Relaxed surfaces of PLu4C2I (P-6m2)

Miller indices refer to the conventional cell with roughly a = 3.7 Å, c = 13.3 Å. A slab's termination, or an adsorbate's site, needn't be the most stable one. Unless it was free, the lattice is the bulk crystal's, which may come from another functional.

A (0001) slab (4 C, 2 I, 8 Lu and 2 P atoms), relaxed in r2SCAN+rVV10:
16
Lattice="3.6784 0 0 0 6.3711 0 0 0 28.5393" pbc="T T F"
I 1.839 5.225 7.697
Lu 0 6.328 9.986
Lu 1.839 3.253 10.061
C 1.839 1.083 11.016
C 0 4.254 11.094
Lu 0 2.123 12.529
Lu 1.839 5.329 12.58
P 0 0.012 14.278
P 1.839 3.198 14.261
Lu 0 2.144 15.96
Lu 1.839 5.309 16.01
C 1.839 1.069 17.446
C 0 4.268 17.523
Lu 0 0.068 18.478
Lu 1.839 3.142 18.553
I 0 2.04 20.842

A (11-22) slab (12 C, 6 I, 24 Lu and 6 P atoms), relaxed in r2SCAN+rVV10:
48
Lattice="6.3711 0 0 0 13.7986 0 0 0 26.3638" pbc="T T F"
Lu 6.102 8.908 7.693
I 5.247 6.043 8.093
C 4.23 9.699 8.347
Lu 2.304 11.048 8.493
P 0.351 12.899 8.524
Lu 2.282 0.715 9.471
Lu 3.198 8.143 9.49
C 1.043 9.286 9.556
Lu 6.086 3.033 9.901
Lu 5.402 10.785 10.018
C 4.214 1.973 10.054
I 2.039 5.381 10.246
P 3.27 12.348 10.545
Lu 5.394 0.179 10.903
Lu 6.353 7.74 11.053
C 1.01 1.663 11.307
C 4.237 8.682 11.536
Lu 3.134 2.665 11.81
Lu 2.135 10.138 11.903
I 5.245 4.94 12.175
P 0.061 11.844 12.324
Lu 3.122 7.226 12.942
Lu 2.139 13.513 12.87
C 1.035 8.26 13.037
C 4.221 1.126 13.326
Lu 6.307 2.16 13.422
Lu 5.325 9.672 13.494
P 3.247 11.34 14.04
I 2.06 4.447 14.189
Lu 5.32 13.046 14.461
Lu 6.32 6.721 14.554
C 1.052 0.704 14.828
C 4.195 7.723 15.057
Lu 3.168 1.646 15.311
Lu 2.208 9.207 15.461
P 0.084 10.837 15.819
I 5.225 4.005 16.118
C 1.029 7.413 16.309
Lu 2.216 12.399 16.345
Lu 2.9 6.353 16.462
C 4.229 0.1 16.808
Lu 0.013 1.243 16.874
Lu 5.468 8.671 16.893
P 3.537 10.286 17.84
Lu 5.49 12.136 17.871
C 1.045 13.486 18.017
I 2.061 3.343 18.271
Lu 2.917 0.478 18.671
